Relaxed crystal structures

GdVWO6 (P21), relaxed in r2SCAN:
{"group": "P2_1", "cell": {"a": 5.326, "b": 5.381, "c": 7.768, "beta": 89.13}, "sites": [["Gd", "2a", 0.7416, 0.05, -0.0021], ["V", "2a", 0.251, 0.0116, 0.7464], ["W", "2a", 0.2415, 0.0096, 0.2795], ["O", "2a", 0.8306, 0.4902, 1.0033], ["O", "2a", 0.6852, 0.5256, 0.499], ["O", "2a", 0.4728, 0.2926, 0.8059], ["O", "2a", 0.036, 0.7153, 0.7292], ["O", "2a", 0.9468, 0.223, 0.7284], ["O", "2a", 0.5386, 0.7754, 0.8085]]}

GdVWO6 (Pc), relaxed in r2SCAN:
{"group": "Pn", "cell": {"a": 5.313, "b": 5.473, "c": 7.552, "beta": 90.21}, "sites": [["Gd", "2a", 0.987, 0.8125, 0.25], ["V", "2a", 0.4998, 0.7514, 0.0004], ["W", "2a", 0.5031, 0.731, 0.5004], ["O", "2a", 0.0641, 0.2378, 0.247], ["O", "2a", 0.4106, 0.7323, 0.2504], ["O", "2a", 0.7197, 0.036, 0.0296], ["O", "2a", 0.2932, 0.4558, 0.9512], ["O", "2a", 0.2121, 0.9825, 0.9642], ["O", "2a", 0.8037, 0.5433, 0.0444]]}

GdV(BO3)2 (R-3), relaxed in r2SCAN:
{"group": "R-3", "cell": {"a": 4.825, "c": 15.754}, "sites": [["Gd", "3a", 0, 0, 0], ["V", "3b", 0, 0, 0.5], ["B", "6c", 0, 0, 0.2401], ["O", "18f", 0.2678, -0.0322, 0.2427]]}

GdTaVO6 (P21), relaxed in r2SCAN:
{"group": "P2_1", "cell": {"a": 5.338, "b": 5.399, "c": 7.706, "beta": 89.87}, "sites": [["Gd", "2a", 0.745, 0.05, -0.0012], ["V", "2a", 0.2518, 0.014, 0.7364], ["Ta", "2a", 0.2434, 0.0121, 0.2728], ["O", "2a", 0.8249, 0.4943, 1.0013], ["O", "2a", 0.6756, 0.528, 0.4848], ["O", "2a", 0.4698, 0.2878, 0.8078], ["O", "2a", 0.0403, 0.7226, 0.7339], ["O", "2a", 0.9559, 0.2149, 0.7331], ["O", "2a", 0.5262, 0.7847, 0.8068]]}

GdVWO6 (P312), relaxed in r2SCAN:
{"group": "P312", "cell": {"a": 5.132, "c": 4.951}, "sites": [["Gd", "1a", 0, 0, 0], ["V", "1d", "1/3", "2/3", 0.5], ["W", "1f", "2/3", "1/3", 0.5], ["O", "6l", 0.3685, 0.0116, 0.283]]}

SrGdVO4 (I4mm), relaxed in r2SCAN:
{"group": "I4mm", "cell": {"a": 3.818, "c": 12.318}, "sites": [["V", "2a", 0, 0, 0], ["Gd", "2a", 0, 0, 0.359], ["Sr", "2a", 0, 0, 0.6446], ["O", "4b", 0, 0.5, 0.9923], ["O", "2a", 0, 0, 0.1778], ["O", "2a", 0, 0, 0.8354]]}
